Relaxed structures: P3121 BaZnO2(0001) on R-3m CuInO2(01-12)

2 cells of BaZnO2(0001) on 3 of CuInO2(01-12), with [11-20] along [01-1-1]; the film is strained by +3.9% and −2.5% in the plane and −0.6% along its normal. The learned potential PET-MAD placed the film on the substrate, for up to three pairs of terminations. DFT then relaxed up to 6 Å on each side of the interface, with the rest of the substrate held and the rest of the film rigid, and the same atoms of each slab alone.

The interface (18 Ba, 27 Cu, 27 In, 90 O and 18 Zn atoms), relaxed in r2SCAN+rVV10:
180
Lattice="0 6.0915 0 -9.8979 0 0 0 0 57.6" pbc="T T F"
O -6.599 0.641 6.978
O -3.299 0.641 6.978
O 0 0.641 6.978
In -8.248 1.771 7.579
In -4.949 1.771 7.579
In -1.65 1.771 7.579
Cu -6.598 5.005 7.574
Cu -3.299 5.005 7.574
Cu 0 5.005 7.574
O -6.598 3.211 8.001
O -3.299 3.211 8.001
O 0.001 3.211 8.001
O -8.248 1.597 9.727
O -4.949 1.597 9.727
O -1.65 1.597 9.727
In -6.599 2.924 10.19
In -3.3 2.924 10.19
In 0 2.924 10.19
Cu -8.246 5.954 10.29
Cu -4.947 5.954 10.29
Cu -1.647 5.954 10.29
O -8.248 4.205 10.784
O -4.949 4.205 10.784
O -1.65 4.205 10.784
O -6.599 2.47 12.337
O -3.299 2.47 12.337
O 0 2.47 12.337
Cu -6.599 0.731 12.91
Cu -3.299 0.731 12.91
Cu 0 0.731 12.91
In -8.248 3.776 12.91
In -4.949 3.776 12.91
In -1.65 3.776 12.91
O -6.599 5.083 13.482
O -3.299 5.083 13.482
O 0 5.083 13.482
O -8.248 3.364 15.051
O -4.949 3.364 15.051
O -1.65 3.364 15.051
Cu -8.248 1.624 15.624
Cu -4.949 1.624 15.624
Cu -1.65 1.624 15.624
In -6.599 4.67 15.624
In -3.299 4.67 15.624
In 0 4.67 15.624
O -8.248 5.976 16.196
O -4.949 5.976 16.196
O -1.65 5.976 16.196
O -6.599 4.257 17.765
O -3.299 4.257 17.765
O 0 4.257 17.765
Cu -6.599 2.518 18.338
Cu -3.299 2.518 18.338
Cu 0 2.518 18.338
In -8.248 5.563 18.338
In -4.949 5.563 18.338
In -1.65 5.563 18.338
O -6.599 0.778 18.91
O -3.299 0.778 18.91
O 0 0.778 18.91
O -8.248 5.151 20.479
O -4.949 5.151 20.479
O -1.65 5.151 20.479
In -6.599 0.365 21.052
In -3.299 0.365 21.052
In 0 0.365 21.052
Cu -8.248 3.411 21.052
Cu -4.949 3.411 21.052
Cu -1.65 3.411 21.052
O -8.248 1.672 21.624
O -4.949 1.672 21.624
O -1.65 1.672 21.624
O -6.599 6.044 23.193
O -3.299 6.044 23.193
O 0 6.044 23.193
In -8.248 1.259 23.766
In -4.949 1.259 23.766
In -1.65 1.259 23.766
Cu -6.599 4.304 23.766
Cu -3.299 4.304 23.766
Cu 0 4.304 23.766
O -6.599 2.565 24.338
O -3.299 2.565 24.338
O 0 2.565 24.338
O -8.265 0.807 25.902
O -4.942 0.854 25.888
O -1.64 0.859 25.904
Cu -4.956 5.208 26.413
In -6.626 2.118 26.465
In -9.891 2.178 26.499
In -3.286 2.164 26.457
Cu -8.251 5.167 26.539
Cu -1.625 5.219 26.495
O -4.975 3.463 26.926
O -8.223 3.418 27.118
O -1.658 3.474 27.05
O -0.054 1.648 28.604
O -6.525 1.66 28.583
O -3.359 1.788 28.599
Cu -9.654 5.891 28.655
Cu -3.612 0.004 28.91
In -4.986 3.129 29.023
Cu -6.52 5.984 29.105
In -1.654 3.167 29.209
In -8.267 2.873 29.338
O -9.816 4.33 29.629
O -3.432 4.422 29.62
O -6.543 4.282 29.831
Ba -1.324 0.281 31.189
O -7.915 2.121 31.262
O -1.919 2.814 31.267
Zn -6.735 3.558 31.745
Zn -3.388 4.04 31.682
O -4.937 3.062 32.488
Ba -5.771 0.484 32.56
O -3.327 5.71 32.562
Ba -9.866 3.159 32.96
O -7.561 4.701 32.978
O -0.314 0.66 33.388
Zn -3.741 2.855 33.986
Zn -8.662 5.925 34.048
O -2.212 3.528 34.776
O -7.26 0.832 34.894
Ba -2.15 0.118 35.028
Ba -6.894 3.371 35.175
O -4.415 1.567 35.256
O -9.225 4.461 35.392
Zn -5.781 0.542 36.17
Zn -0.771 3.531 36.215
O -0.845 1.825 37.039
O -5.794 4.87 37.039
Ba -8.65 0.182 37.305
Ba -3.701 3.228 37.305
O -6.504 1.843 37.597
O -1.555 4.888 37.597
Zn -1.643 0.539 38.428
Zn -6.592 3.585 38.428
O -3.091 1.498 39.244
O -8.04 4.544 39.244
Ba -5.416 0.279 39.538
Ba -0.467 3.324 39.538
O -0.225 0.692 39.835
O -5.174 3.738 39.835
Zn -3.719 2.793 40.644
Zn -8.668 5.839 40.644
O -7.221 0.655 41.502
O -2.272 3.701 41.502
Ba -2.018 0.251 41.773
Ba -6.967 3.297 41.773
O -4.328 1.446 42.014
O -9.277 4.492 42.014
Zn -5.758 0.516 42.873
Zn -0.809 3.562 42.873
O -0.845 1.825 43.7
O -5.794 4.87 43.7
Ba -8.65 0.182 43.966
Ba -3.701 3.228 43.966
O -6.504 1.843 44.258
O -1.555 4.888 44.258
Zn -1.643 0.539 45.089
Zn -6.592 3.585 45.089
O -8.041 4.519 45.888
O -3.033 1.51 45.975
Ba -5.33 0.255 46.093
Ba -0.459 3.332 46.164
O -5.139 3.703 46.435
O -0.167 0.678 46.478
Zn -3.711 2.827 47.359
Zn -8.622 5.824 47.355
O -7.083 0.629 48.035
O -2.32 3.796 48.23
Ba -6.934 3.261 48.422
Ba -1.9 0.262 48.452
O -9.34 4.39 48.548
O -4.415 1.518 48.769
Zn -5.649 0.114 49.21
Zn -0.609 3.274 49.367
O -5.339 4.596 49.968
O -1.345 1.937 50.295
Ba -3.602 2.994 50.622

The strained slab of P3121 BaZnO2(0001) alone (18 Ba, 36 O and 18 Zn atoms), relaxed in r2SCAN+rVV10:
72
Lattice="0 6.0915 0 -9.8979 0 0 0 0 33.6" pbc="T T F"
Ba -8.744 6.066 6.813
O -1.106 4.987 7.139
O -6.984 1.537 7.487
Zn -1.829 0.238 8.078
Zn -6.713 3.164 8.234
O -7.94 4.569 8.647
O -3.003 1.343 8.903
Ba -5.402 0.208 9.042
Ba -0.543 3.318 9.009
O -0.13 0.744 9.211
O -5.281 3.663 9.428
Zn -3.723 2.777 10.087
Zn -8.618 5.87 10.08
O -7.187 0.639 11.026
O -2.282 3.732 10.969
Ba -1.958 0.302 11.292
Ba -6.997 3.298 11.382
O -9.309 4.538 11.448
O -4.286 1.466 11.551
Zn -0.818 3.581 12.346
Zn -5.715 0.518 12.367
O -0.84 1.835 13.199
O -5.789 4.88 13.199
Ba -8.645 0.192 13.465
Ba -3.696 3.238 13.465
O -6.499 1.853 13.757
O -1.55 4.898 13.757
Zn -1.638 0.549 14.588
Zn -6.587 3.595 14.588
O -3.086 1.508 15.404
O -8.035 4.554 15.404
Ba -5.411 0.289 15.699
Ba -0.462 3.334 15.699
O -0.22 0.702 15.995
O -5.169 3.748 15.995
Zn -3.714 2.803 16.804
Zn -8.663 5.849 16.804
O -7.216 0.665 17.662
O -2.267 3.711 17.662
Ba -2.013 0.261 17.933
Ba -6.962 3.307 17.933
O -4.323 1.456 18.174
O -9.272 4.502 18.174
Zn -5.753 0.526 19.034
Zn -0.804 3.572 19.034
O -0.84 1.835 19.86
O -5.789 4.88 19.86
Ba -8.645 0.192 20.126
Ba -3.696 3.238 20.126
O -6.499 1.853 20.419
O -1.55 4.898 20.419
Zn -1.638 0.549 21.249
Zn -6.587 3.595 21.249
O -8.036 4.529 22.048
O -3.028 1.52 22.136
Ba -5.325 0.265 22.253
Ba -0.453 3.342 22.324
O -0.161 0.688 22.638
O -5.134 3.713 22.595
Zn -3.706 2.837 23.519
Zn -8.617 5.834 23.515
O -7.078 0.639 24.195
O -2.315 3.806 24.39
Ba -1.895 0.272 24.612
Ba -6.929 3.271 24.582
O -9.335 4.4 24.708
O -4.41 1.528 24.929
Zn -5.644 0.124 25.37
Zn -0.604 3.284 25.527
O -5.334 4.606 26.128
O -1.34 1.947 26.455
Ba -3.597 3.004 26.782

The interface (18 Ba, 27 Cu, 27 In, 90 O and 18 Zn atoms), relaxed in r2SCAN+rVV10:
180
Lattice="0 6.0915 0 -9.8979 0 0 0 0 57.6" pbc="T T F"
O -6.599 0.641 7.217
O -3.299 0.641 7.217
O 0 0.641 7.217
In -8.248 1.771 7.818
In -4.949 1.771 7.818
In -1.65 1.771 7.818
Cu -6.598 5.005 7.814
Cu -3.299 5.005 7.814
Cu 0 5.005 7.814
O -6.598 3.211 8.241
O -3.299 3.211 8.241
O 0.001 3.211 8.241
O -8.248 1.597 9.966
O -4.949 1.597 9.966
O -1.65 1.597 9.966
In -6.599 2.924 10.429
In -3.3 2.924 10.429
In 0 2.924 10.429
Cu -8.246 5.954 10.529
Cu -4.947 5.954 10.529
Cu -1.647 5.954 10.529
O -8.248 4.205 11.024
O -4.949 4.205 11.024
O -1.65 4.205 11.024
O -6.599 2.47 12.576
O -3.299 2.47 12.576
O 0 2.47 12.576
Cu -6.599 0.731 13.149
Cu -3.299 0.731 13.149
Cu 0 0.731 13.149
In -8.248 3.776 13.149
In -4.949 3.776 13.149
In -1.65 3.776 13.149
O -6.599 5.083 13.722
O -3.299 5.083 13.722
O 0 5.083 13.722
O -8.248 3.364 15.29
O -4.949 3.364 15.29
O -1.65 3.364 15.29
Cu -8.248 1.624 15.863
Cu -4.949 1.624 15.863
Cu -1.65 1.624 15.863
In -6.599 4.67 15.863
In -3.299 4.67 15.863
In 0 4.67 15.863
O -8.248 5.976 16.436
O -4.949 5.976 16.436
O -1.65 5.976 16.436
O -6.599 4.257 18.004
O -3.299 4.257 18.004
O 0 4.257 18.004
Cu -6.599 2.518 18.577
Cu -3.299 2.518 18.577
Cu 0 2.518 18.577
In -8.248 5.563 18.577
In -4.949 5.563 18.577
In -1.65 5.563 18.577
O -6.599 0.778 19.149
O -3.299 0.778 19.149
O 0 0.778 19.149
O -8.248 5.151 20.718
O -4.949 5.151 20.718
O -1.65 5.151 20.718
In -6.599 0.365 21.291
In -3.299 0.365 21.291
In 0 0.365 21.291
Cu -8.248 3.411 21.291
Cu -4.949 3.411 21.291
Cu -1.65 3.411 21.291
O -8.248 1.672 21.863
O -4.949 1.672 21.863
O -1.65 1.672 21.863
O -6.599 6.044 23.432
O -3.299 6.044 23.432
O 0 6.044 23.432
In -8.248 1.259 24.005
In -4.949 1.259 24.005
In -1.65 1.259 24.005
Cu -6.599 4.304 24.005
Cu -3.299 4.304 24.005
Cu 0 4.304 24.005
O -6.599 2.565 24.577
O -3.299 2.565 24.577
O 0 2.565 24.577
O -8.221 0.824 26.145
O -1.658 0.868 26.125
O -4.962 0.817 26.158
Cu -1.669 5.207 26.553
In -9.861 2.142 26.678
In -3.334 2.132 26.702
Cu -8.224 5.177 26.736
In -6.592 2.159 26.762
Cu -4.952 5.17 26.76
O -1.671 3.467 27.056
O -8.236 3.438 27.321
O -4.931 3.437 27.367
O -0.095 1.775 28.788
O -6.57 1.671 28.898
O -3.207 1.812 28.895
In -1.612 3.28 29.136
Cu -0.088 6.088 29.164
Cu -6.569 5.995 29.349
Cu -3.168 0.052 29.378
In -8.311 3.069 29.531
In -4.95 2.975 29.575
O -0.055 4.415 29.806
O -6.58 4.289 29.952
O -3.239 4.414 29.961
O -8.499 2.216 31.412
Zn -7.591 0.574 31.564
O -4.468 2.594 31.71
Zn -2.934 3.678 31.724
Ba -1.046 0.831 32.305
O -8.879 5.55 32.476
Ba -6.729 3.809 32.624
O -6.211 0.29 32.875
O -1.542 3.462 32.881
Zn -4.702 1.315 33.344
Zn -9.784 4.241 33.554
O -3.189 0.539 34.211
O -8.459 3.329 34.617
Ba -8.023 0.742 34.76
O -5.404 2.664 34.883
Ba -3.148 3.956 34.891
O -0.488 5.662 34.934
Zn -1.849 0.642 35.69
Zn -6.852 3.551 35.825
O -1.937 2.288 36.644
O -6.886 5.334 36.644
Ba -4.793 0.885 36.91
Ba -9.741 3.931 36.91
O -7.596 2.271 37.203
O -2.647 5.316 37.203
Zn -7.684 0.528 38.033
Zn -2.735 3.574 38.033
O -4.183 2.615 38.849
O -9.132 5.66 38.849
Ba -1.559 0.789 39.144
Ba -6.508 3.834 39.144
O -6.266 0.375 39.44
O -1.317 3.421 39.44
Zn -4.811 1.32 40.249
Zn -9.76 4.366 40.249
O -3.364 0.412 41.108
O -8.313 3.458 41.108
Ba -8.059 0.816 41.379
Ba -3.11 3.862 41.379
O -5.42 2.667 41.62
O -0.471 5.713 41.62
Zn -1.901 0.551 42.479
Zn -6.85 3.597 42.479
O -1.937 2.288 43.306
O -6.886 5.334 43.306
Ba -4.793 0.885 43.572
Ba -9.741 3.931 43.572
O -7.596 2.271 43.864
O -2.647 5.316 43.864
Zn -7.684 0.528 44.695
Zn -2.735 3.574 44.695
O -9.109 5.673 45.519
O -4.152 2.629 45.584
Ba -6.422 3.879 45.681
Ba -1.548 0.76 45.838
O -1.22 3.389 45.991
O -6.245 0.427 46.08
Zn -9.662 4.25 46.891
Zn -4.817 1.333 46.98
O -8.103 3.412 47.644
O -3.382 0.378 47.812
Ba -8.127 0.817 47.996
Ba -2.915 3.75 48.094
O -0.445 5.515 48.222
O -5.403 2.485 48.573
Zn -6.662 3.832 48.891
Zn -1.79 0.552 49.128
O -1.176 2.303 49.364
O -6.843 5.417 49.776
Ba -4.683 0.482 50.197
Ba -0.188 4.2 50.383
O -2.465 5.308 50.359

The strained slab of P3121 BaZnO2(0001) alone (18 Ba, 36 O and 18 Zn atoms), relaxed in r2SCAN+rVV10:
72
Lattice="0 6.0915 0 -9.8979 0 0 0 0 32" pbc="T T F"
O -4.518 2.079 6.665
O -8.966 4.797 6.702
Zn -7.896 0.22 6.832
Zn -2.984 2.842 6.878
O -8.943 1.706 7.232
Ba -6.678 3.464 7.342
Ba -1.15 0.133 7.434
O -1.626 3.572 7.708
O -6.323 6.029 7.852
Zn -9.578 3.417 7.957
Zn -4.85 1.039 8.386
O -3.326 0.388 9.316
O -8.397 3.435 9.504
O -5.454 2.582 9.728
Ba -8.11 0.748 9.812
Ba -3.178 3.899 9.864
O -0.493 5.732 9.854
Zn -1.858 0.604 10.686
Zn -6.834 3.58 10.687
O -1.921 2.282 11.578
O -6.87 5.327 11.578
Ba -4.777 0.878 11.844
Ba -9.726 3.924 11.844
O -7.58 2.264 12.136
O -2.631 5.31 12.136
Zn -7.668 0.522 12.967
Zn -2.719 3.567 12.967
O -4.167 2.608 13.783
O -9.116 5.654 13.783
Ba -1.543 0.782 14.078
Ba -6.492 3.828 14.078
O -6.25 0.369 14.374
O -1.301 3.414 14.374
Zn -4.795 1.313 15.183
Zn -9.744 4.359 15.183
O -3.348 0.406 16.041
O -8.297 3.451 16.041
Ba -8.043 0.809 16.312
Ba -3.094 3.855 16.312
O -5.404 2.66 16.553
O -0.455 5.706 16.553
Zn -1.885 0.544 17.413
Zn -6.834 3.59 17.413
O -1.921 2.282 18.239
O -6.87 5.327 18.239
Ba -4.777 0.878 18.505
Ba -9.726 3.924 18.505
O -7.58 2.264 18.798
O -2.631 5.31 18.798
Zn -7.668 0.522 19.628
Zn -2.719 3.567 19.628
O -4.136 2.622 20.518
O -9.093 5.667 20.453
Ba -6.406 3.873 20.615
Ba -1.532 0.753 20.771
O -1.204 3.382 20.924
O -6.229 0.421 21.014
Zn -9.647 4.243 21.825
Zn -4.802 1.326 21.913
O -8.088 3.405 22.577
O -3.366 0.371 22.745
Ba -8.111 0.81 22.93
Ba -2.899 3.743 23.028
O -0.429 5.509 23.155
O -5.387 2.478 23.506
Zn -6.646 3.825 23.825
Zn -1.774 0.546 24.062
O -1.16 2.296 24.298
O -6.828 5.41 24.709
Ba -4.667 0.476 25.131
Ba -0.172 4.193 25.317
O -2.449 5.301 25.293

The interface (18 Ba, 27 Cu, 27 In, 90 O and 18 Zn atoms), relaxed in r2SCAN+rVV10:
180
Lattice="0 6.0915 0 -9.8979 0 0 0 0 56" pbc="T T F"
O -6.599 0.641 6.548
O -3.299 0.641 6.548
O 0 0.641 6.548
In -8.248 1.771 7.149
In -4.949 1.771 7.149
In -1.65 1.771 7.149
Cu -6.598 5.005 7.144
Cu -3.299 5.005 7.144
Cu 0 5.005 7.144
O -6.598 3.211 7.571
O -3.299 3.211 7.571
O 0.001 3.211 7.571
O -8.248 1.597 9.296
O -4.949 1.597 9.296
O -1.65 1.597 9.296
In -6.599 2.924 9.759
In -3.3 2.924 9.759
In 0 2.924 9.759
Cu -8.246 5.954 9.86
Cu -4.947 5.954 9.86
Cu -1.647 5.954 9.86
O -8.248 4.205 10.354
O -4.949 4.205 10.354
O -1.65 4.205 10.354
O -6.599 2.47 11.907
O -3.299 2.47 11.907
O 0 2.47 11.907
Cu -6.599 0.731 12.48
Cu -3.299 0.731 12.48
Cu 0 0.731 12.48
In -8.248 3.776 12.48
In -4.949 3.776 12.48
In -1.65 3.776 12.48
O -6.599 5.083 13.052
O -3.299 5.083 13.052
O 0 5.083 13.052
O -8.248 3.364 14.621
O -4.949 3.364 14.621
O -1.65 3.364 14.621
Cu -8.248 1.624 15.194
Cu -4.949 1.624 15.194
Cu -1.65 1.624 15.194
In -6.599 4.67 15.194
In -3.299 4.67 15.194
In 0 4.67 15.194
O -8.248 5.976 15.766
O -4.949 5.976 15.766
O -1.65 5.976 15.766
O -6.599 4.257 17.335
O -3.299 4.257 17.335
O 0 4.257 17.335
Cu -6.599 2.518 17.907
Cu -3.299 2.518 17.907
Cu 0 2.518 17.907
In -8.248 5.563 17.907
In -4.949 5.563 17.907
In -1.65 5.563 17.907
O -6.599 0.778 18.48
O -3.299 0.778 18.48
O 0 0.778 18.48
O -8.248 5.151 20.049
O -4.949 5.151 20.049
O -1.65 5.151 20.049
In -6.599 0.365 20.622
In -3.299 0.365 20.622
In 0 0.365 20.622
Cu -8.248 3.411 20.622
Cu -4.949 3.411 20.622
Cu -1.65 3.411 20.622
O -8.248 1.672 21.194
O -4.949 1.672 21.194
O -1.65 1.672 21.194
O -6.599 6.044 22.763
O -3.299 6.044 22.763
O 0 6.044 22.763
In -8.248 1.259 23.335
In -4.949 1.259 23.335
In -1.65 1.259 23.335
Cu -6.599 4.304 23.335
Cu -3.299 4.304 23.335
Cu 0 4.304 23.335
O -6.599 2.565 23.908
O -3.299 2.565 23.908
O 0 2.565 23.908
O -8.288 0.807 25.477
O -4.95 0.85 25.458
O -1.615 0.845 25.48
Cu -4.982 5.184 25.872
In -6.654 2.083 26.025
In -3.256 2.152 26.015
In -9.885 2.202 26.109
Cu -8.261 5.163 26.088
Cu -1.594 5.205 26.09
O -5.002 3.435 26.355
O -1.636 3.46 26.649
O -8.201 3.436 26.704
Cu -9.817 5.874 28.025
O -3.377 1.795 28.135
O -6.591 1.718 28.219
O -9.876 1.687 28.259
In -5.017 3.173 28.416
Cu -3.436 0.017 28.454
Cu -6.499 6.049 28.758
In -1.676 3.122 28.892
In -8.221 3.052 28.986
O -3.412 4.383 28.953
O -9.857 4.387 29.19
O -6.486 4.344 29.433
Ba -0.165 0.523 30.86
O -1.96 2.548 30.893
O -8.054 2.419 31.101
Ba -4.298 4.201 31.351
O -2.408 5.576 31.749
Zn -7.765 3.967 32.093
Zn -2.765 1.264 32.151
O -8.893 5.293 32.856
Ba -6.656 0.965 33.029
O -4.299 2.03 32.961
Ba -1.274 3.895 33.231
O -6.256 4.319 33.322
O -1.276 1.396 33.639
Zn -9.717 0.418 34.306
Zn -4.798 3.396 34.306
O -8.226 1.345 35.094
O -3.334 4.338 35.113
Ba -3.106 0.883 35.381
Ba -7.954 3.989 35.447
O -5.42 2.17 35.708
O -0.376 5.126 35.679
Zn -6.828 1.175 36.505
Zn -1.879 4.22 36.505
O -1.915 2.483 37.332
O -6.864 5.529 37.332
Ba -9.719 0.841 37.598
Ba -4.771 3.886 37.598
O -7.574 2.501 37.89
O -2.625 5.547 37.89
Zn -2.713 1.197 38.721
Zn -7.662 4.243 38.721
O -4.161 2.157 39.536
O -9.11 5.202 39.536
Ba -6.486 0.937 39.831
Ba -1.537 3.983 39.831
O -1.295 1.351 40.128
O -6.244 4.396 40.128
Zn -9.738 0.406 40.937
Zn -4.789 3.451 40.937
O -8.291 1.313 41.795
O -3.342 4.359 41.795
Ba -3.088 0.91 42.066
Ba -8.037 3.955 42.066
O -5.398 2.105 42.307
O -0.449 5.15 42.307
Zn -6.828 1.175 43.166
Zn -1.879 4.22 43.166
O -1.915 2.483 43.993
O -6.864 5.529 43.993
Ba -9.719 0.841 44.259
Ba -4.771 3.886 44.259
O -7.574 2.501 44.551
O -2.625 5.547 44.551
Zn -2.704 1.133 45.448
Zn -7.628 4.243 45.451
Ba -6.351 0.976 46.327
O -4.088 2.078 46.258
Ba -1.387 3.921 46.28
O -9.013 5.247 46.39
O -6.061 4.388 46.62
O -1.244 1.341 46.814
Zn -9.618 0.686 47.74
Zn -4.901 4.398 48.18
O -8.158 1.807 48.267
O -2.956 4.268 48.44
Ba -3.436 1.599 48.705
Ba -7.786 4.366 48.802
O -5.546 0.009 48.915
Zn -6.593 1.503 49.29
Zn -1.586 4.993 49.251
O -5.502 3.007 49.416
O -0.041 5.736 49.446

The strained slab of P3121 BaZnO2(0001) alone (18 Ba, 36 O and 18 Zn atoms), relaxed in r2SCAN+rVV10:
72
Lattice="0 6.0915 0 -9.8979 0 0 0 0 32" pbc="T T F"
O -2.146 2.484 6.703
Ba -4.455 3.586 6.71
Ba -9.845 1.217 6.878
O -7.646 2.381 7.254
O -3.447 5.476 7.716
Zn -2.841 1.141 7.933
Zn -7.862 3.967 8.141
O -9.115 5.314 8.484
O -4.17 2.277 8.845
Ba -1.694 4.046 8.978
Ba -6.391 0.891 9.08
O -1.234 1.329 9.247
O -6.413 4.375 9.391
Zn -9.699 0.369 10.089
Zn -4.849 3.553 10.163
O -8.268 1.28 10.984
O -3.392 4.407 11.074
Ba -3.061 0.952 11.226
Ba -8.065 3.927 11.384
O -5.41 2.12 11.524
O -0.456 5.151 11.468
Zn -6.83 1.168 12.372
Zn -1.881 4.213 12.372
O -1.918 2.476 13.198
O -6.867 5.522 13.198
Ba -9.722 0.834 13.464
Ba -4.773 3.88 13.464
O -7.576 2.494 13.757
O -2.627 5.54 13.757
Zn -2.716 1.19 14.588
Zn -7.665 4.236 14.588
O -4.163 2.15 15.403
O -9.112 5.196 15.403
Ba -6.488 0.93 15.698
Ba -1.539 3.976 15.698
O -1.298 1.344 15.994
O -6.246 4.389 15.994
Zn -9.74 0.399 16.803
Zn -4.791 3.445 16.803
O -8.293 1.306 17.662
O -3.344 4.352 17.662
Ba -3.091 0.903 17.933
Ba -8.04 3.949 17.933
O -5.401 2.098 18.174
O -0.452 5.144 18.174
Zn -6.83 1.168 19.033
Zn -1.881 4.213 19.033
O -1.918 2.476 19.86
O -6.867 5.522 19.86
Ba -9.722 0.834 20.126
Ba -4.773 3.88 20.126
O -7.576 2.494 20.418
O -2.627 5.54 20.418
Zn -2.707 1.126 21.314
Zn -7.631 4.236 21.317
O -4.09 2.071 22.125
Ba -1.39 3.914 22.147
Ba -6.354 0.969 22.194
O -9.016 5.24 22.257
O -6.063 4.381 22.486
O -1.246 1.334 22.68
Zn -9.62 0.68 23.606
Zn -4.903 4.391 24.047
O -8.16 1.8 24.134
O -2.958 4.261 24.307
Ba -3.438 1.592 24.571
Ba -7.789 4.359 24.669
O -5.548 0.002 24.782
Zn -1.588 4.986 25.117
Zn -6.595 1.496 25.156
O -5.504 3 25.283
O -0.043 5.729 25.313
